Relaxed structures from a DFT study of Ru on Co's site in CoSi (P213)

They can include metastable forms and reference structures, such as a clean host or a free molecule. Learned potentials proposed many of the starting structures, and made any amorphous part.

A periodic cell (Co63RuSi64), relaxed in PBEsol:
128
Lattice="0 8.7707 8.7707 8.7707 0 8.7707 8.7707 8.7707 0" pbc="T T T"
Ru 0.621 0.624 0.623
Co 5.023 5.025 0.639
Co 3.754 2.842 1.557
Co 8.111 7.191 1.579
Co 5.938 3.75 2.832
Co 1.555 3.757 2.841
Co 5.928 8.133 2.842
Si 5.07 5.892 2.882
Co 10.339 8.112 2.858
Si 9.455 10.294 2.917
Si 3.699 3.702 3.701
Co 2.83 5.941 3.748
Co 7.211 5.94 3.75
Si 8.08 8.089 3.7
Co 2.839 1.559 3.755
Co 7.204 10.334 3.76
Co 5.022 0.641 5.025
Co 0.637 5.027 5.023
Co 5.024 5.027 5.026
Co 9.407 5.028 5.024
Co 5.023 9.411 5.027
Co 9.405 9.414 5.033
Si 5.889 2.884 5.072
Si 5.89 7.268 5.076
Si 10.274 7.267 5.074
Si 10.278 11.654 5.078
Co 3.746 2.834 5.94
Co 8.13 2.844 5.93
Si 2.88 5.074 5.891
Si 7.265 5.078 5.892
Co 3.748 7.214 5.938
Co 8.13 7.222 5.941
Co 12.515 7.218 5.939
Si 7.262 9.459 5.896
Si 11.648 9.46 5.893
Co 8.13 11.605 5.941
Co 5.936 3.751 7.212
Co 10.331 3.762 7.206
Co 1.577 8.114 7.19
Co 5.939 8.133 7.22
Co 10.323 8.135 7.218
Co 14.692 8.127 7.208
Co 5.937 12.519 7.217
Co 10.324 12.517 7.216
Si 5.075 5.893 7.266
Si 9.456 5.898 7.263
Si 5.072 10.277 7.265
Si 9.456 10.279 7.266
Si 13.834 10.275 7.263
Si 9.461 14.661 7.263
Co 7.188 1.58 8.112
Si 8.085 3.701 8.082
Co 2.841 5.932 8.131
Co 7.219 5.942 8.131
Co 11.601 5.943 8.132
Si 3.698 8.083 8.087
Si 8.082 8.086 8.084
Si 12.465 8.084 8.085
Co 2.857 10.342 8.111
Co 7.216 10.327 8.133
Co 11.6 10.326 8.133
Si 8.083 12.468 8.082
Si 12.469 12.47 8.082
Co 7.207 14.696 8.126
Co 5.025 5.026 9.409
Co 9.41 5.035 9.406
Co 5.031 9.408 9.412
Co 9.407 9.411 9.409
Co 13.785 9.409 9.413
Co 9.411 13.788 9.408
Si 10.291 2.918 9.457
Si 5.895 7.265 9.458
Si 10.275 7.268 9.458
Si 14.657 7.264 9.462
Si 10.275 11.65 9.457
Si 5.891 11.651 9.458
Si 14.652 11.656 9.458
Si 10.298 15.983 9.485
Co 8.109 2.86 10.34
Si 7.264 5.075 10.275
Si 11.651 5.08 10.28
Co 3.759 7.208 10.333
Co 8.131 7.219 10.325
Co 12.514 7.218 10.326
Si 2.915 9.458 10.293
Si 7.265 9.459 10.277
Si 11.647 9.459 10.277
Si 15.979 9.486 10.299
Co 8.131 11.603 10.325
Co 12.514 11.601 10.325
Si 7.261 13.838 10.274
Si 11.658 13.834 10.279
Si 9.457 5.894 11.65
Co 5.94 8.133 11.603
Co 10.323 8.134 11.601
Si 9.455 10.279 11.648
Co 10.323 12.517 11.6
Co 14.704 12.519 11.607
Si 5.076 10.281 11.653
Si 13.831 10.28 11.659
Si 9.456 14.655 11.655
Si 13.847 14.66 11.652
Co 7.215 5.94 12.517
Si 8.081 8.086 12.466
Si 12.467 8.084 12.471
Co 7.215 10.327 12.516
Co 11.598 10.326 12.516
Si 8.081 12.472 12.468
Si 12.468 12.471 12.469
Si 16.849 12.476 12.475
Co 11.606 14.707 12.518
Si 12.474 16.852 12.474
Si 10.272 7.265 13.836
Co 9.406 9.414 13.786
Si 10.277 11.661 13.833
Si 14.656 11.654 13.849
Co 13.794 13.797 13.796
Si 14.657 16.036 13.838
Co 8.124 7.21 14.694
Si 7.261 9.464 14.659
Si 11.653 9.46 14.654
Co 12.516 11.609 14.706
Si 16.033 13.84 14.659
Si 11.65 13.85 14.658
Si 9.483 10.301 15.981
Si 13.836 14.66 16.035
Si 16.811 16.814 16.813
Si 12.473 12.477 16.851

A periodic cell (Co63RuSi64, net moment 2.1 μB), relaxed in r2SCAN:
128
Lattice="0 8.764 8.764 8.764 0 8.764 8.764 8.764 0" pbc="T T T"
Ru 0.609 0.609 0.609
Co 5.021 5.022 0.639
Co 3.75 2.836 1.55
Co 8.122 7.188 1.596
Co 5.93 3.742 2.83
Co 1.55 3.75 2.836
Co 5.929 8.116 2.84
Co 10.322 8.113 2.842
Si 5.062 5.883 2.875
Si 9.444 10.292 2.921
Si 3.698 3.698 3.698
Co 2.83 5.93 3.742
Co 7.203 5.94 3.737
Si 8.072 8.088 3.713
Co 2.836 1.55 3.75
Co 7.198 10.327 3.758
Co 5.022 0.639 5.021
Co 0.639 5.021 5.022
Co 5.024 5.024 5.024
Co 9.4 5.021 5.022
Co 5.022 9.4 5.021
Co 9.402 9.405 5.031
Si 5.883 2.875 5.062
Si 5.887 7.258 5.074
Si 10.268 7.257 5.076
Si 10.273 11.643 5.073
Co 3.742 2.83 5.93
Co 8.116 2.84 5.929
Si 2.875 5.062 5.883
Si 7.258 5.074 5.887
Co 3.737 7.203 5.94
Co 8.123 7.215 5.936
Co 12.507 7.213 5.934
Si 11.64 9.448 5.89
Si 7.257 9.45 5.896
Co 8.125 11.594 5.936
Co 5.94 3.737 7.203
Co 10.327 3.758 7.198
Co 1.596 8.122 7.188
Co 5.936 8.123 7.215
Co 10.316 8.126 7.215
Co 14.685 8.125 7.202
Co 5.934 12.507 7.213
Co 10.317 12.502 7.213
Si 5.074 5.887 7.258
Si 9.45 5.896 7.257
Si 5.076 10.268 7.257
Si 9.45 10.27 7.261
Si 13.818 10.266 7.254
Si 9.45 14.64 7.254
Co 7.188 1.596 8.122
Si 8.088 3.713 8.072
Co 2.84 5.929 8.116
Co 7.215 5.936 8.123
Co 11.594 5.936 8.125
Si 3.713 8.072 8.088
Si 8.08 8.08 8.08
Si 12.456 8.078 8.081
Co 2.842 10.322 8.113
Co 7.215 10.316 8.126
Co 11.595 10.315 8.126
Si 8.081 12.456 8.078
Si 12.461 12.458 8.075
Co 7.202 14.685 8.125
Si 10.292 2.921 9.444
Co 5.021 5.022 9.4
Co 9.405 5.031 9.402
Si 10.27 7.261 9.45
Co 5.031 9.402 9.405
Co 9.403 9.403 9.403
Co 13.778 9.401 9.407
Si 5.89 11.64 9.448
Si 10.27 11.636 9.448
Co 9.407 13.778 9.401
Si 5.896 7.257 9.45
Si 14.64 7.254 9.45
Si 14.632 11.646 9.452
Si 10.304 15.961 9.477
Co 8.113 2.842 10.322
Si 7.257 5.076 10.268
Si 11.643 5.073 10.273
Co 3.758 7.198 10.327
Co 8.126 7.215 10.316
Co 12.502 7.213 10.317
Si 2.921 9.444 10.292
Si 7.261 9.45 10.27
Si 11.636 9.448 10.27
Si 15.961 9.477 10.304
Co 8.126 11.595 10.315
Co 12.504 11.593 10.318
Si 7.254 13.818 10.266
Si 11.649 13.819 10.272
Si 9.448 5.89 11.64
Co 5.936 8.125 11.594
Co 10.315 8.126 11.595
Si 5.073 10.273 11.643
Si 9.448 10.27 11.636
Si 13.819 10.272 11.649
Co 10.318 12.504 11.593
Co 14.702 12.507 11.593
Si 9.452 14.632 11.646
Si 13.838 14.648 11.643
Co 7.213 5.934 12.507
Si 8.078 8.081 12.456
Si 12.458 8.075 12.461
Co 7.213 10.317 12.502
Co 11.593 10.318 12.504
Si 8.075 12.461 12.458
Si 12.462 12.462 12.462
Si 16.839 12.467 12.471
Co 11.593 14.702 12.507
Si 12.471 16.839 12.467
Si 10.266 7.254 13.818
Co 9.401 9.407 13.778
Si 10.272 11.649 13.819
Si 14.648 11.643 13.838
Co 13.784 13.784 13.784
Si 14.648 16.02 13.825
Si 7.254 9.45 14.64
Si 11.646 9.452 14.632
Si 11.643 13.838 14.648
Si 16.02 13.825 14.648
Co 8.125 7.202 14.685
Co 12.507 11.593 14.702
Si 9.477 10.304 15.961
Si 13.825 14.648 16.02
Si 12.467 12.471 16.839
Si 16.793 16.793 16.793
